Relaxed structures: amorphous Si50P30B20 oxide

A learned potential made each cell by melting and quenching, and DFT then relaxed it at 0 K.

A cell of the glass, with its volume free (B6O66P10Si16), relaxed in r2SCAN+rVV10:
98
Lattice="10.7952 0 0 0 10.7952 0 0 0 10.7952" pbc="T T T"
O 2.501 3.243 0.289
O 2.407 7.642 0.319
P 1.921 1.925 0.414
O 6.99 8.506 0.444
O 0.367 1.831 0.469
O 0.734 5.687 0.501
O 8.94 5.713 0.473
B 6.929 9.906 0.517
O 6.003 6.256 0.934
P 6.27 4.674 1.031
B 10.072 2.331 1.194
Si 1.82 6.535 1.339
O 9.002 1.524 1.354
O 2.466 1.062 1.603
O 10.295 9.743 1.618
O 10.013 3.612 1.663
O 7.27 10.42 1.692
O 5.088 4.149 1.815
O 2.995 5.553 1.797
Si 9.055 4.903 1.859
O 7.454 4.485 2.011
Si 8.266 0.618 2.462
O 1.081 7.098 2.658
Si 3.787 4.561 2.76
Si 2.43 1.716 3.091
O 3.128 3.158 3.122
O 9.557 5.803 3.078
P 10.411 9.768 3.099
O 7.246 1.638 3.273
O 0.858 2.04 3.336
Si 10.586 6.969 3.628
O 9.205 10.771 3.596
O 9.821 8.381 3.697
O 5.172 8.717 3.838
O 0.858 10.123 3.816
O 3.271 0.767 4.075
O 4.102 5.396 4.087
O 5.644 3.2 4.43
P 6.43 1.985 4.523
O 0.887 4.379 4.548
Si 0.44 2.832 4.662
O 9.6 2.803 4.806
O 5.613 0.679 4.862
O 0.213 6.544 5.15
P 4.823 8.683 5.249
P 4.086 0.64 5.387
B 0.517 5.28 5.535
Si 4.356 5.865 5.59
O 7.473 2.018 5.728
O 3.942 7.463 5.687
O 3.899 9.92 5.735
O 8.086 4.474 5.758
O 1.196 2.088 5.867
P 8.643 3.047 6.014
O 5.904 5.78 5.996
O 5.946 8.72 6.287
O 3.823 1.579 6.456
O 7.976 9.958 6.475
O 3.512 5.051 6.69
O 0.361 4.826 6.8
O 10.231 0.558 6.894
Si 7.117 5.225 6.869
B 6.797 9.49 7.135
Si 0.756 1.387 7.236
O 9.181 2.876 7.35
O 7.887 6.537 7.44
Si 9.131 10.366 7.494
O 1.819 0.214 7.789
O 6.073 10.709 7.771
O 6.772 4.19 8.03
O 9.984 9.075 7.972
Si 0.608 4.164 8.255
Si 3.534 4.988 8.329
O 7.127 8.667 8.312
O 0.706 2.532 8.362
B 7.311 7.354 8.355
O 8.322 0.439 8.721
O 1.621 7.739 8.663
O 2.043 4.642 8.776
P 6.778 0.638 8.919
O 4.596 3.911 8.912
O 3.811 6.503 8.879
B 5.957 3.58 8.993
Si 0.225 8.461 9.032
O 6.295 2.058 9.062
O 10.263 4.791 9.211
P 2.069 10.497 9.213
O 3.225 9.512 9.269
O 6.774 6.707 9.501
Si 3.079 7.782 9.621
O 0.783 9.878 9.786
O 10.116 7.453 9.882
O 2.397 0.961 10.028
O 6.483 10.699 10.272
Si 10.256 5.918 10.355
O 4.743 8.051 10.422
O 6.481 4.035 10.501
P 6.067 7.424 10.663

A cell of the glass, with its volume free (B7O65P9Si16), relaxed in r2SCAN+rVV10:
97
Lattice="11.0316 0 0 0 11.0316 0 0 0 11.0316" pbc="T T T"
O 1.001 6.52 0.144
B 4.131 9.392 0.259
O 1.136 0.392 0.358
O 10.063 2.491 0.543
Si 6.756 0.719 0.626
B 5.27 3.109 0.891
O 2.83 4.789 1.094
O 5.951 1.983 1.163
P 0.167 6.191 1.378
O 0.219 4.655 1.524
O 9.917 6.838 1.528
O 4.414 9.89 1.56
Si 10.716 3.182 1.846
P 1.048 0.664 1.899
O 7.084 10.781 1.864
O 1.023 2.231 2.043
O 2.126 8.955 1.968
O 4.893 3.75 2.072
P 3.698 4.716 2.255
O 2.558 0.367 2.434
P 3.134 9.904 2.438
O 11.019 0 2.634
O 4.366 6.092 2.613
O 1.257 6.567 2.588
B 7.38 0.174 3.138
O 9.689 3.28 3.051
O 7.918 1.411 3.282
O 6.146 7.773 3.268
O 3.013 4.211 3.59
P 5.38 6.637 3.749
O 3.673 9.704 3.893
P 0.967 6.93 4.049
Si 8.627 2.601 4.091
O 10.565 7.335 4.129
O 7.062 10.448 4.221
O 6.024 5.404 4.349
O 8.486 5.707 4.288
O 1.814 8.076 4.597
O 7.553 3.583 4.737
O 4.239 7.115 4.788
Si 2.111 4.263 4.936
B 7.392 4.999 4.941
O 1.321 5.715 4.918
Si 3.375 8.477 4.936
O 0.928 3.173 4.959
Si 9.206 6.927 4.998
O 8.37 8.274 4.993
O 9.595 1.96 5.244
Si 7.427 9.472 5.421
Si 10.942 2.382 5.966
O 6.111 8.926 6.19
O 2.998 4.172 6.259
O 7.361 5.447 6.336
O 9.945 6.656 6.417
O 3.521 9.031 6.427
O 8.315 10.331 6.522
O 0.714 1.142 6.611
O 5.274 3.171 7.102
O 10.547 3.404 7.222
Si 4.924 9.023 7.279
Si 3.719 3.335 7.458
O 3.027 1.874 7.577
B 7.724 4.996 7.551
B 6.395 2.847 7.821
Si 1.594 1.242 7.965
O 7.377 3.749 8.031
Si 9.565 6.93 7.964
O 8.776 8.369 8.008
P 8.803 9.928 7.961
O 5.041 10.428 8.071
O 4.926 7.767 8.29
O 6.506 1.604 8.401
O 8.513 5.778 8.391
O 10.035 10.578 8.374
P 10.714 3.304 8.782
O 3.553 4.143 8.841
O 10.936 7.105 8.789
O 7.56 10.243 8.843
O 1.727 10.928 8.782
Si 6.214 0.117 8.91
O 0.858 2.306 8.978
O 9.426 2.484 9.245
O 2.571 7.286 9.312
O 10.899 4.552 9.489
Si 4.169 7.244 9.635
B 4.339 4.482 9.92
Si 1.049 7.465 9.851
O 4.69 5.786 10.086
O 0.827 8.994 10.319
Si 1.685 10.339 10.276
O 5.861 0.026 10.493
O 3.247 10.097 10.55
P 8.778 2.609 10.698
O 4.889 3.469 10.672
O 8.128 1.204 10.883
O 4.615 8.208 10.88
O 7.923 3.749 10.967

A cell of the glass, with its volume free (B6O66P10Si16), relaxed in r2SCAN+rVV10:
98
Lattice="11.017 0 0 0 11.017 0 0 0 11.017" pbc="T T T"
O 4.556 10.339 0.027
O 8.529 0.741 0.052
O 10.598 2.302 0.172
O 6.066 6.533 0.591
Si 7.599 6.019 0.715
Si 2.483 4.463 0.839
P 9.745 1.4 0.917
O 3.559 5.663 0.971
B 4.384 0.206 1.064
O 3.246 0.875 1.2
Si 1.511 8 1.253
O 10.941 8.23 1.303
O 7.471 4.577 1.537
O 1.066 4.977 1.451
O 8.424 7.135 1.547
O 3.044 3.196 1.57
Si 4.887 6.211 1.645
O 2.628 9.191 1.616
O 10.506 0.267 1.694
O 5.482 0.456 1.958
O 8.801 2.002 2.056
B 2.885 1.911 2.151
B 6.387 4.149 2.267
Si 9.767 7.628 2.262
O 4.525 7.612 2.416
O 6.194 2.773 2.516
O 1.585 1.681 2.681
O 5.432 5.044 2.662
O 2.05 7.274 2.688
O 10.224 3.784 2.825
Si 0.266 5.008 2.855
P 3.226 8.366 2.865
P 5.365 1.58 3.045
O 10.399 6.343 2.998
Si 0.423 0.7 3.052
O 3.919 1.87 3.307
O 9.393 8.823 3.252
P 9.353 2.66 3.405
O 10.331 1.569 3.941
O 0.776 10.423 3.924
O 3.425 9.122 4.083
O 1.151 4.859 4.182
O 6.024 1.071 4.337
O 8.288 3.025 4.314
O 7.423 9.899 4.55
Si 8.801 9.078 4.72
O 8.46 7.657 5.399
Si 6.558 10.953 5.392
Si 0.499 10.118 5.514
Si 1.1 5.527 5.648
O 9.903 9.842 5.617
O 2.564 2.574 5.743
O 2.386 6.487 5.818
O 10.736 6.348 5.897
O 1.276 8.807 5.998
O 8.365 5.188 6.159
O 5.426 10.253 6.248
O 7.724 0.629 6.323
Si 9.204 6.596 6.331
O 0.94 0.317 6.435
Si 2.384 7.86 6.684
O 3.825 8.56 6.734
O 1.083 4.368 6.794
O 7.991 2.924 7.01
P 1.988 3.087 6.97
O 9.99 1.498 7.069
B 4.614 9.582 7.136
P 8.527 1.515 7.249
P 7.963 4.429 7.468
B 0.405 0.984 7.559
O 5.637 1.982 7.77
O 1.16 2.181 7.897
O 3.145 3.637 7.933
O 9.083 7.053 7.895
O 6.712 4.832 8.072
O 1.85 7.437 8.156
O 9.282 4.559 8.338
O 4.645 9.945 8.457
O 0.175 0.169 8.701
O 8.152 1.002 8.686
O 4.019 5.792 9.013
P 5.124 2.039 9.124
Si 9.403 6.01 9.12
P 3.577 4.432 9.201
B 0.865 10.167 9.228
O 3.86 1.209 9.426
Si 0.961 7.532 9.477
O 0.209 8.977 9.475
O 10.9 6.324 9.608
O 2.221 10.192 9.551
Si 3.766 10.584 9.639
O 4.764 3.445 9.744
P 7.77 1.713 10.054
O 6.216 1.424 10.193
O 8.07 3.119 10.165
O 2.407 4.207 10.224
O 8.356 5.98 10.324
O 1.875 7.421 10.824

A cell of the glass, with its volume free (B7O65P9Si16), relaxed in r2SCAN+rVV10:
97
Lattice="10.9985 0 0 0 10.9985 0 0 0 10.9985" pbc="T T T"
O 10.691 0.077 0.116
P 10.18 4.639 0.098
P 1.274 0.033 0.159
O 7.613 7.474 0.549
O 3.528 8.115 0.468
O 1.68 9.585 0.6
O 8.388 9.822 0.666
B 2.921 9.125 1.122
O 1.615 0.92 1.431
O 10.519 5.245 1.52
P 7.797 8.677 1.499
O 8.541 1.332 1.68
O 6.466 8.996 2.098
O 10.572 2.845 2.189
O 3.52 9.638 2.205
O 8.91 8.303 2.514
P 9.606 1.668 2.596
Si 0.001 4.322 2.796
O 3.53 6.165 2.787
O 5.665 0.074 2.935
O 10.633 0.484 2.851
P 1.214 0.732 2.983
O 1.579 4.573 3.063
B 6.124 9.808 3.361
O 5.19 2.274 3.523
O 1.637 10.367 3.459
O 1.614 1.91 3.737
P 2.83 5.253 3.67
O 8.375 6.187 3.693
O 10.746 7.105 3.723
P 9.33 7.415 3.816
Si 3.254 9.739 3.824
B 5.665 1.04 3.862
O 6.349 4.527 4.044
O 9.156 1.996 4.057
O 4.963 9.126 4.112
O 7.344 9.857 4.115
O 10.218 4.387 4.198
O 6.079 7.101 4.274
O 3.672 4.158 4.363
O 2.479 8.372 4.404
Si 5.178 3.529 4.519
Si 7.016 5.879 4.587
O 2.247 5.991 5.008
O 3.422 10.833 5.05
Si 9.768 3.111 5.09
B 5.428 8.063 5.083
O 8.898 8.179 5.099
O 6.094 0.786 5.154
P 2.8 7.364 5.483
Si 7.669 9.247 5.561
O 4.279 7.402 5.786
O 0.059 2.67 5.92
O 8.496 3.378 6.025
O 5.464 3.092 6.063
O 6.302 8.591 6.106
O 7.432 5.737 6.157
Si 5.761 1.547 6.537
Si 3.102 0.13 6.605
O 1.624 0.768 6.82
O 2.064 7.655 6.799
O 8.326 10.094 6.778
Si 8.116 4.57 7.038
O 4.359 1.001 7.173
Si 0.352 1.689 7.17
O 9.912 0.979 7.433
O 3.083 9.732 7.427
O 7.07 1.288 7.484
Si 8.419 0.407 7.744
O 9.506 5.026 7.702
B 2.752 8.483 7.747
O 4.112 5.257 7.847
O 10.336 7.451 8.128
O 7.159 3.989 8.188
O 0.704 2.599 8.449
O 0.986 5.232 8.464
Si 10.525 5.914 8.545
O 3.037 7.924 8.926
B 9.466 8.153 8.93
O 8.118 7.858 8.993
Si 1.299 3.828 9.245
P 4.044 4.722 9.205
B 6.532 4.51 9.255
O 8.471 0.132 9.366
O 2.895 3.707 9.506
O 5.32 3.933 9.651
O 10.025 9.104 9.706
O 5.571 7.844 9.82
O 1.913 0.518 9.948
O 6.974 5.631 9.876
Si 7.04 7.214 10.01
Si 4.01 7.463 10.108
O 10.148 5.917 10.168
O 3.863 5.841 10.301
Si 9.372 10.374 10.466
O 0.548 3.936 10.699
O 8.991 3.817 10.98

A cell of the glass, with its volume free (B6O66P10Si16), relaxed in r2SCAN+rVV10:
98
Lattice="11.2447 0 0 0 11.2447 0 0 0 11.2447" pbc="T T T"
O 8.619 6.263 0.225
O 6.094 6.917 0.341
Si 5.929 8.6 0.261
O 7.24 0.58 0.457
O 0.124 6.524 0.522
O 9.794 0.33 0.553
O 8.813 2.602 0.615
B 3.226 8.625 0.595
O 11.154 3.883 0.65
B 11.031 7.841 0.71
O 4.558 9.06 0.898
P 8.49 1.077 0.992
Si 0.827 5.162 0.953
O 7.381 8.732 1.1
Si 7.497 7.09 1.161
O 10.109 8.1 1.701
O 2.471 8.321 1.881
O 1.232 10.559 1.995
O 1.146 5.104 2.51
O 8.628 1.14 2.555
O 7.728 6.494 2.618
P 1.765 9.409 2.721
Si 10.27 8.759 3.166
O 9.767 10.287 3.183
O 0.626 8.642 3.532
P 8.762 0.101 3.755
O 2.823 9.77 3.854
Si 1.299 4.794 4.063
Si 8.099 6.895 4.147
O 9.387 7.869 4.181
O 7.516 10.808 4.26
O 2.807 5.129 4.462
O 3.441 0.788 4.627
O 0.822 3.364 4.6
O 9.662 0.971 4.69
O 4.25 2.996 4.886
O 5.297 5.502 4.944
O 8.432 5.529 4.928
O 0.368 5.923 4.889
O 6.847 7.602 4.878
P 2.546 10.803 5.038
O 7.365 3.209 5.07
O 1.138 11.1 5.244
Si 4.046 4.545 5.298
B 3.869 1.821 5.438
O 9.843 3.676 5.517
P 8.397 4.098 5.582
Si 5.691 6.868 5.729
O 4.413 7.802 5.978
B 9.889 0.837 6.051
Si 0.163 3.09 6.114
O 3.285 10.14 6.216
P 0.33 5.994 6.426
O 10.687 1.725 6.684
O 9.239 11.076 6.692
O 3.881 1.644 6.809
O 1.701 2.693 6.79
O 10.29 6.768 6.831
O 3.739 4.753 6.888
O 1.541 6.756 6.92
O 0.268 4.589 7.017
O 8.138 4.462 7.137
Si 3.906 8.904 7.056
O 6.298 6.413 7.178
P 2.613 1.888 7.746
O 5.259 9.414 7.781
Si 6.886 5.122 7.916
O 9.039 8.805 7.959
Si 10.244 7.79 8.136
O 2.877 8.314 8.118
Si 8.795 10.416 8.071
B 1.677 7.594 8.191
O 0.46 8.369 8.341
O 2.055 0.724 8.392
O 5.755 4.068 8.367
Si 4.138 4.255 8.365
O 7.235 10.682 8.363
O 3.23 2.975 8.756
P 5.842 10.276 8.958
O 7.532 5.744 9.307
O 1.694 6.589 9.325
O 9.683 10.955 9.275
O 5.027 0.132 9.411
O 9.818 6.767 9.38
O 3.885 5.417 9.506
O 9.461 4.4 10.027
P 8.855 5.799 10.043
O 6.208 9.141 9.995
O 10.664 2.033 10.052
P 2.777 6.152 10.301
Si 10.609 0.419 10.361
O 0.789 11.009 10.519
Si 10.055 3.18 10.982
O 2.523 9.492 10.999
B 1.215 9.789 10.95
O 3.385 7.229 11.133
O 2.162 5.062 11.237
O 0.226 8.813 11.156

A cell of the glass, with its volume free (B6O66P10Si16), relaxed in r2SCAN+rVV10:
98
Lattice="11.1024 0 0 0 11.1024 0 0 0 11.1024" pbc="T T T"
P 5.668 0.391 0.156
O 3.324 3.223 0.168
Si 4.97 8.686 0.299
P 9.609 0.217 0.406
O 4.153 0.813 0.434
O 10.807 7.225 0.484
O 10.512 10.07 0.517
P 10.709 5.671 0.628
P 5.521 5.836 0.832
O 5.854 7.391 0.763
O 5.742 10.043 0.807
O 6.573 1.324 0.938
Si 8.057 4.325 1.021
O 3.516 8.584 0.995
O 9.36 5.321 1.285
Si 10.715 8.653 1.335
O 6.798 5.255 1.526
O 4.276 5.559 1.518
O 8.88 0.656 1.618
O 0.718 5.276 1.589
O 8.151 2.953 1.774
O 1.068 8.947 1.947
B 7.622 1.639 1.961
Si 2.529 8.361 2.259
O 9.522 8.571 2.373
B 1.662 5.612 2.521
O 2.265 6.817 2.614
O 4.147 0.205 2.836
O 7.192 1.351 3.249
O 1.833 4.664 3.478
O 3.182 9.068 3.6
O 5.649 9.458 3.712
O 5.418 7.084 3.817
B 6.245 8.245 3.799
Si 8.921 8.935 3.824
P 4.24 10.234 3.792
O 7.553 8.025 3.915
O 11.033 1.089 4.101
O 8.522 10.428 4.106
O 10.376 3.58 4.493
Si 7.854 0.724 4.571
O 4.043 5.205 4.724
P 10.427 2.167 4.904
Si 2.362 5.05 4.91
O 10.03 8.41 4.863
P 4.953 6.358 5.071
O 8.893 1.692 5.322
O 4.157 10.671 5.276
O 1.931 6.593 5.376
O 6.68 0.333 5.646
O 6.137 5.848 5.869
O 4.188 7.414 5.915
O 2.147 4.081 6.139
B 10.356 8.806 6.124
Si 5.271 0.117 6.374
O 11.08 2.103 6.425
O 10.189 10.112 6.517
P 2.677 7.307 6.56
O 8.424 6.716 6.722
O 10.812 5.187 7.029
O 10.739 7.853 7.002
O 2.273 8.618 6.994
O 4.841 1.501 7.088
Si 6.966 6.322 7.241
Si 9.934 6.499 7.323
O 5.242 9.985 7.41
O 2.858 6.182 7.621
Si 2.476 4.546 7.67
O 6.119 7.538 7.839
B 9.85 10.52 7.756
Si 10.56 1.971 7.919
O 3.867 3.823 7.992
O 9.549 0.695 8.069
O 6.978 5.065 8.21
Si 4.584 2.423 8.383
Si 5.838 8.998 8.497
O 9.966 3.301 8.621
O 1.32 4.353 8.732
Si 10.779 4.734 8.733
O 7.357 9.546 8.764
O 9.762 9.547 8.786
O 0.718 1.516 8.918
O 9.826 6.146 8.915
O 5.888 2.938 9.195
O 3.505 1.611 9.304
Si 6.58 4.335 9.583
P 8.536 9.457 9.733
O 5.878 0.318 9.809
O 4.905 8.727 9.789
B 0.673 1.335 10.238
O 5.596 5.356 10.436
O 8.531 10.9 10.449
O 7.864 4.115 10.53
O 10.925 4.829 10.525
O 8.508 8.365 10.694
P 3.206 1.85 10.821
O 10.524 1.287 10.912
O 1.785 1.19 11.029
